Relaxed structures: P63/mmc NiSb(10-10) on P-3m1 Mg3Nb6O11(11-20)

4 cells of NiSb(10-10) on 1 of Mg3Nb6O11(11-20), with [1-210] along [0001]; the film is strained by +2.4% and −4.9% in the plane and +1.5% along its normal. The learned potential PET-MAD placed the film on the substrate, for up to three pairs of terminations. DFT then relaxed up to 6 Å on each side of the interface, with the rest of the substrate held and the rest of the film rigid, and the same atoms of each slab alone.

The interface (24 Mg, 48 Nb, 32 Ni, 88 O and 32 Sb atoms), relaxed in r2SCAN+rVV10:
224
Lattice="7.4452 0 0 0 10.4464 0 0 0 51.2" pbc="T T F"
O 3.36 2.787 6.713
O 1.519 9.88 6.746
O 5.851 6.064 6.936
Nb 2.561 0.895 7.141
Nb 4.476 4.547 7.146
O 1.063 1.83 8.124
O 6.064 3.672 8.147
Mg 0.649 8.715 8.114
Mg 7.358 5.335 8.229
O 1.22 6.824 8.243
O 3.892 0.141 8.306
Mg 6.628 1.854 8.392
O 6.133 8.717 8.365
Nb 2.539 3.366 8.545
Nb 5.04 6.979 8.458
Nb 2.537 6.091 9.464
O 1.142 4.41 9.555
O 3.629 7.898 9.677
Nb 4.819 4.478 9.755
O 6.176 6.076 9.773
Nb 2.508 0.838 9.853
O 6.153 0.839 9.926
Nb 4.882 9.645 9.861
O 1.285 9.654 9.853
O 3.724 2.655 9.953
O 1.466 6.941 11.229
O 1.283 1.658 11.291
Mg 0.563 3.521 11.303
O 6.056 3.477 11.289
O 3.673 5.275 11.293
O 6.172 8.821 11.308
Nb 2.594 8.85 11.287
Mg 0.002 10.436 11.305
Nb 4.865 1.597 11.364
Mg 6.956 7.014 11.358
Nb 2.581 0.807 12.703
O 6.161 0.816 12.718
O 1.284 9.631 12.718
Nb 4.864 9.64 12.703
O 3.723 2.612 12.813
O 3.723 7.835 12.813
O 1.284 4.408 12.909
Nb 4.864 4.416 12.924
Nb 2.581 6.03 12.924
O 6.161 6.039 12.909
O 3.723 0 14.321
O 1.393 1.741 14.321
Mg 6.878 1.741 14.321
Nb 2.581 3.61 14.321
O 6.161 3.592 14.321
Mg 0 5.223 14.321
Nb 4.864 6.837 14.321
O 1.284 6.854 14.321
Mg 0.567 8.705 14.321
O 6.053 8.705 14.321
O 1.284 4.408 15.733
Nb 4.864 4.416 15.719
Nb 2.581 6.03 15.719
O 6.161 6.039 15.733
O 3.723 2.612 15.829
O 3.723 7.835 15.829
Nb 2.581 0.807 15.939
O 6.161 0.816 15.924
O 1.284 9.631 15.924
Nb 4.864 9.64 15.939
Mg 0 0 17.337
O 1.284 1.631 17.337
Nb 4.864 1.614 17.337
Mg 0.567 3.482 17.337
O 6.053 3.482 17.337
O 3.723 5.223 17.337
O 1.393 6.964 17.337
Mg 6.878 6.964 17.337
Nb 2.581 8.833 17.337
O 6.161 8.815 17.337
Nb 2.581 0.807 18.734
O 6.161 0.816 18.749
O 1.284 9.631 18.749
Nb 4.864 9.64 18.734
O 3.723 2.612 18.845
O 3.723 7.835 18.845
O 1.284 4.408 18.94
O 6.161 6.039 18.94
Nb 4.864 4.416 18.955
Nb 2.581 6.03 18.955
O 3.723 0 20.352
O 1.393 1.741 20.352
Mg 6.878 1.741 20.352
Nb 2.581 3.61 20.352
O 6.161 3.592 20.352
Mg 0 5.223 20.352
Nb 4.864 6.837 20.352
O 1.284 6.854 20.352
Mg 0.567 8.705 20.352
O 6.053 8.705 20.352
Nb 4.864 4.416 21.75
Nb 2.581 6.03 21.75
O 1.284 4.408 21.765
O 6.161 6.039 21.765
O 3.723 2.612 21.86
O 3.723 7.835 21.86
Nb 2.581 0.807 21.97
O 6.161 0.816 21.955
O 1.284 9.631 21.955
Nb 4.864 9.64 21.97
Mg 0 0 23.368
O 1.284 1.631 23.368
Nb 4.864 1.614 23.368
Mg 0.567 3.482 23.368
O 6.053 3.482 23.368
O 3.723 5.223 23.368
O 1.393 6.964 23.368
Mg 6.878 6.964 23.368
Nb 2.581 8.833 23.368
O 6.161 8.815 23.368
Nb 2.581 0.807 24.765
O 6.161 0.816 24.78
O 1.284 9.631 24.78
Nb 4.864 9.64 24.765
O 3.723 2.612 24.876
O 3.723 7.835 24.876
O 1.284 4.408 24.971
Nb 4.864 4.416 24.986
Nb 2.581 6.03 24.986
O 6.161 6.039 24.971
O 1.259 6.878 26.319
O 1.494 1.672 26.418
Mg 6.951 1.758 26.385
Nb 2.577 3.601 26.372
O 6.135 3.595 26.388
Mg 7.426 5.23 26.368
Nb 4.867 6.851 26.369
Mg 0.572 8.742 26.443
O 6.013 8.74 26.372
O 3.714 0.003 26.451
O 1.277 4.447 27.719
Nb 2.569 6.064 27.698
Nb 4.817 4.475 27.808
O 6.147 6.046 27.809
O 3.701 7.846 27.848
O 6.158 0.77 27.902
O 3.697 2.644 27.939
O 1.344 9.619 28.045
Nb 4.985 9.515 28.091
Nb 2.506 0.845 28.198
O 1.016 1.759 29.022
O 6.327 8.708 29.127
Nb 5.093 1.8 29.239
O 6.01 3.502 29.224
O 1.482 7.072 29.195
Mg 0.494 3.583 29.321
O 3.587 5.255 29.364
Mg 6.964 6.816 29.474
Nb 2.659 8.714 29.482
Mg 0.061 10.418 29.52
O 2.219 0.023 30.21
O 0.544 5.214 30.449
O 5.752 0.546 30.498
Nb 2.281 5.898 30.722
Nb 3.874 0.305 31.377
Sb 4.116 7.969 31.817
Sb 4.001 3.125 31.909
Sb 0.397 8.194 32.114
Sb 0.341 2.814 32.245
Ni 2.322 1.594 33.216
Ni 2.194 4.24 33.236
Ni 2.264 6.801 33.185
Ni 5.957 6.871 33.232
Ni 5.823 9.441 33.186
Ni 5.815 1.633 33.301
Ni 5.92 4.164 33.296
Ni 2.285 9.414 33.29
Sb 0.338 0.304 34.258
Sb 0.337 5.53 34.313
Sb 4.075 0.264 34.449
Sb 4.101 5.539 34.387
Sb 2.216 2.913 35.447
Sb 5.939 8.149 35.428
Sb 5.938 2.922 35.486
Sb 2.23 8.086 35.456
Ni 0.349 1.599 36.625
Ni 4.079 1.611 36.646
Ni 0.361 4.213 36.635
Ni 4.074 4.22 36.647
Ni 0.342 6.827 36.626
Ni 0.374 9.442 36.604
Ni 4.098 6.827 36.661
Ni 4.079 9.42 36.675
Sb 2.22 0.298 37.837
Sb 5.942 0.298 37.837
Sb 2.22 5.521 37.837
Sb 5.942 5.521 37.837
Sb 0.359 2.909 38.895
Sb 4.081 2.909 38.895
Sb 0.359 8.133 38.895
Sb 4.081 8.133 38.895
Ni 2.22 1.615 40.078
Ni 5.942 1.615 40.078
Ni 2.22 4.206 40.078
Ni 5.942 4.206 40.078
Ni 2.22 6.838 40.078
Ni 5.942 6.838 40.078
Ni 2.22 9.429 40.078
Ni 5.942 9.429 40.078
Sb 0.361 0.298 41.211
Sb 4.083 0.298 41.211
Sb 0.361 5.521 41.211
Sb 4.083 5.521 41.211
Sb 2.221 2.91 42.396
Sb 5.944 2.91 42.396
Sb 2.221 8.133 42.396
Sb 5.944 8.133 42.396
Ni 0.358 1.559 43.397
Ni 4.081 1.559 43.397
Ni 0.357 4.258 43.395
Ni 4.08 4.258 43.395
Ni 0.358 6.782 43.397
Ni 4.081 6.782 43.397
Ni 0.357 9.481 43.395
Ni 4.08 9.481 43.395
Sb 2.221 0.297 44.66
Sb 5.944 0.297 44.66
Sb 2.221 5.52 44.66
Sb 5.944 5.52 44.66

The strained slab of P63/mmc NiSb(10-10) alone (32 Ni and 32 Sb atoms), relaxed in r2SCAN+rVV10:
64
Lattice="7.4452 0 0 0 10.4464 0 0 0 25.6" pbc="T T F"
Sb 0.507 2.929 6.528
Sb 4.23 2.923 6.528
Sb 4.23 8.146 6.528
Sb 0.507 8.152 6.528
Ni 2.367 1.667 7.749
Ni 6.093 1.665 7.748
Ni 2.37 4.186 7.748
Ni 6.09 4.184 7.749
Ni 2.367 6.889 7.748
Ni 6.093 6.891 7.749
Ni 2.37 9.408 7.749
Ni 6.09 9.409 7.748
Sb 0.507 0.313 8.743
Sb 4.229 0.316 8.743
Sb 0.507 5.536 8.742
Sb 4.23 5.539 8.742
Sb 2.369 2.927 9.933
Sb 6.092 2.925 9.933
Sb 2.369 8.148 9.932
Sb 6.092 8.149 9.933
Ni 0.508 1.613 11.085
Ni 4.23 1.613 11.085
Ni 0.508 4.239 11.084
Ni 4.231 4.239 11.084
Ni 0.508 6.836 11.085
Ni 4.231 6.836 11.085
Ni 0.508 9.462 11.085
Ni 4.23 9.462 11.084
Sb 2.369 0.315 12.269
Sb 6.092 0.315 12.269
Sb 2.369 5.538 12.269
Sb 6.092 5.538 12.269
Sb 0.508 2.926 13.326
Sb 4.231 2.926 13.326
Sb 0.508 8.149 13.326
Sb 4.231 8.149 13.326
Ni 2.369 1.631 14.509
Ni 6.092 1.631 14.509
Ni 2.369 4.222 14.509
Ni 6.092 4.222 14.509
Ni 2.369 6.854 14.509
Ni 6.092 6.854 14.509
Ni 2.369 9.446 14.509
Ni 6.092 9.446 14.509
Sb 0.51 0.315 15.643
Sb 4.233 0.315 15.643
Sb 0.51 5.538 15.643
Sb 4.233 5.538 15.643
Sb 2.37 2.926 16.827
Sb 6.093 2.926 16.827
Sb 2.37 8.15 16.827
Sb 6.093 8.15 16.827
Ni 0.508 1.576 17.828
Ni 4.231 1.576 17.828
Ni 0.507 4.275 17.826
Ni 4.229 4.275 17.826
Ni 0.508 6.799 17.828
Ni 4.231 6.799 17.828
Ni 0.507 9.498 17.826
Ni 4.229 9.498 17.826
Sb 2.371 0.313 19.091
Sb 6.093 0.313 19.091
Sb 2.371 5.537 19.091
Sb 6.093 5.537 19.091

The interface (24 Mg, 48 Nb, 32 Ni, 88 O and 32 Sb atoms), relaxed in r2SCAN+rVV10:
224
Lattice="7.4452 0 0 0 10.4464 0 0 0 51.84" pbc="T T F"
O 3.658 7.537 6.801
O 6.108 5.948 7.024
Nb 2.503 5.977 7.035
O 1.209 4.414 7.085
Nb 4.928 4.416 7.111
Nb 4.832 6.92 8.255
O 1.42 1.797 8.43
O 6.13 3.493 8.418
Nb 2.464 3.58 8.393
Mg 7.411 5.221 8.44
O 1.257 6.822 8.403
O 6.076 8.611 8.508
O 3.76 0.022 8.589
Mg 7.008 1.827 8.693
Mg 0.495 8.549 8.675
O 1.292 4.392 9.85
Nb 4.828 4.425 9.787
Nb 2.607 6.022 9.797
O 6.141 6.022 9.796
Nb 2.61 0.809 9.931
O 3.705 2.615 9.945
O 3.736 7.825 9.896
Nb 4.866 9.627 9.949
O 1.282 9.648 10.023
O 6.185 0.785 10.051
O 1.264 1.629 11.435
Nb 4.85 1.601 11.441
O 6.044 3.484 11.406
O 3.733 5.238 11.417
Mg 6.85 6.945 11.417
O 1.388 6.967 11.396
Nb 2.601 8.847 11.439
Mg 0.564 3.468 11.474
O 6.181 8.809 11.454
Mg 0.005 10.434 11.465
Nb 2.581 0.807 12.826
O 6.161 0.816 12.842
O 1.284 9.631 12.842
Nb 4.864 9.64 12.826
O 3.723 2.612 12.937
O 3.723 7.835 12.937
O 1.284 4.408 13.032
Nb 4.864 4.416 13.047
Nb 2.581 6.03 13.047
O 6.161 6.039 13.032
O 3.723 0 14.445
O 1.393 1.741 14.445
Mg 6.878 1.741 14.445
Nb 2.581 3.61 14.445
O 6.161 3.592 14.445
Mg 0 5.223 14.445
Nb 4.864 6.837 14.445
O 1.284 6.854 14.445
Mg 0.567 8.705 14.445
O 6.053 8.705 14.445
Nb 4.864 4.416 15.842
Nb 2.581 6.03 15.842
O 1.284 4.408 15.857
O 6.161 6.039 15.857
O 6.161 0.816 16.048
O 3.723 2.612 15.953
O 3.723 7.835 15.953
O 1.284 9.631 16.048
Nb 2.581 0.807 16.063
Nb 4.864 9.64 16.063
Mg 0 0 17.46
O 1.284 1.631 17.46
Nb 4.864 1.614 17.46
Mg 0.567 3.482 17.46
O 6.053 3.482 17.46
O 3.723 5.223 17.46
O 1.393 6.964 17.46
Mg 6.878 6.964 17.46
Nb 2.581 8.833 17.46
O 6.161 8.815 17.46
Nb 2.581 0.807 18.858
O 6.161 0.816 18.873
O 1.284 9.631 18.873
Nb 4.864 9.64 18.858
O 3.723 2.612 18.968
O 3.723 7.835 18.968
O 1.284 4.408 19.063
Nb 4.864 4.416 19.078
Nb 2.581 6.03 19.078
O 6.161 6.039 19.063
O 3.723 0 20.476
O 1.393 1.741 20.476
Mg 6.878 1.741 20.476
Nb 2.581 3.61 20.476
O 6.161 3.592 20.476
Mg 0 5.223 20.476
Nb 4.864 6.837 20.476
O 1.284 6.854 20.476
Mg 0.567 8.705 20.476
O 6.053 8.705 20.476
O 1.284 4.408 21.888
Nb 4.864 4.416 21.873
Nb 2.581 6.03 21.873
O 6.161 6.039 21.888
O 3.723 2.612 21.984
O 3.723 7.835 21.984
Nb 2.581 0.807 22.094
O 6.161 0.816 22.079
O 1.284 9.631 22.079
Nb 4.864 9.64 22.094
Mg 0 0 23.491
O 1.284 1.631 23.491
Nb 4.864 1.614 23.491
Mg 0.567 3.482 23.491
O 6.053 3.482 23.491
O 3.723 5.223 23.491
O 1.393 6.964 23.491
Mg 6.878 6.964 23.491
Nb 2.581 8.833 23.491
O 6.161 8.815 23.491
Nb 2.581 0.807 24.889
O 6.161 0.816 24.904
O 1.284 9.631 24.904
Nb 4.864 9.64 24.889
O 3.723 2.612 24.999
O 3.723 7.835 24.999
O 1.284 4.408 25.095
Nb 4.864 4.416 25.11
Nb 2.581 6.03 25.11
O 6.161 6.039 25.095
O 6.182 3.605 26.442
O 1.396 1.731 26.506
Mg 6.866 1.756 26.499
Nb 2.577 3.593 26.484
Mg 0.002 5.221 26.517
O 1.267 6.843 26.459
Nb 4.87 6.849 26.488
Mg 0.569 8.687 26.494
O 6.041 8.701 26.51
O 3.718 10.422 26.491
O 1.294 4.386 27.95
O 6.129 0.782 28.034
O 3.714 2.582 27.952
Nb 4.923 4.359 27.992
O 6.165 6.048 27.951
Nb 2.538 6.065 27.985
O 3.737 7.832 28.014
Nb 2.591 0.788 28.096
O 1.325 9.627 28.059
Nb 4.849 9.629 28.125
O 6.139 3.323 29.212
O 3.744 5.231 29.228
O 1.346 7.096 29.265
Mg 0.003 0.026 29.406
O 1.338 1.554 29.472
Nb 4.853 1.654 29.521
Mg 0.596 3.361 29.504
Mg 6.897 7.054 29.498
Nb 2.561 8.795 29.538
O 6.148 8.857 29.472
O 3.49 2.605 30.703
O 6.188 0.868 30.77
O 1.237 9.666 30.751
Nb 2.518 0.735 31.016
Nb 5.037 9.723 30.98
Sb 7.436 2.929 32.424
Sb 3.538 7.772 32.366
Sb 7.261 7.825 32.491
Sb 3.621 3.074 32.683
Ni 1.791 1.501 33.553
Ni 5.412 9.266 33.571
Ni 5.438 1.52 33.655
Ni 5.577 4.081 33.744
Ni 1.746 6.736 33.735
Ni 1.744 9.279 33.67
Ni 1.712 4.114 33.841
Ni 5.406 6.727 33.796
Sb 7.312 0.173 34.671
Sb 3.603 0.172 34.751
Sb 7.325 5.47 34.823
Sb 3.611 5.396 34.881
Sb 1.729 2.71 35.907
Sb 5.462 2.775 35.904
Sb 1.735 8.026 35.91
Sb 5.457 8.082 35.903
Ni 3.61 1.468 37.079
Ni 7.305 1.464 37.06
Ni 3.589 4.081 37.116
Ni 7.335 4.092 37.092
Ni 3.608 6.723 37.102
Ni 7.304 6.727 37.107
Ni 3.582 9.328 37.083
Ni 7.326 9.332 37.057
Sb 1.734 0.176 38.279
Sb 5.457 0.176 38.279
Sb 1.734 5.399 38.279
Sb 5.457 5.399 38.279
Sb 3.596 2.788 39.337
Sb 7.319 2.788 39.337
Sb 3.596 8.011 39.337
Sb 7.319 8.011 39.337
Ni 1.735 1.493 40.52
Ni 5.457 1.493 40.52
Ni 1.735 4.084 40.52
Ni 5.457 4.084 40.52
Ni 1.735 6.716 40.52
Ni 5.457 6.716 40.52
Ni 1.735 9.307 40.52
Ni 5.457 9.307 40.52
Sb 3.598 0.177 41.653
Sb 7.321 0.177 41.653
Sb 3.598 5.4 41.653
Sb 7.321 5.4 41.653
Sb 1.736 2.788 42.837
Sb 5.458 2.788 42.837
Sb 1.736 8.011 42.837
Sb 5.458 8.011 42.837
Ni 3.596 1.437 43.839
Ni 7.318 1.437 43.839
Ni 3.595 4.136 43.836
Ni 7.317 4.136 43.836
Ni 3.596 6.66 43.839
Ni 7.318 6.66 43.839
Ni 3.595 9.36 43.836
Ni 7.317 9.36 43.836
Sb 1.736 0.175 45.102
Sb 5.459 0.175 45.102
Sb 1.736 5.398 45.102
Sb 5.459 5.398 45.102
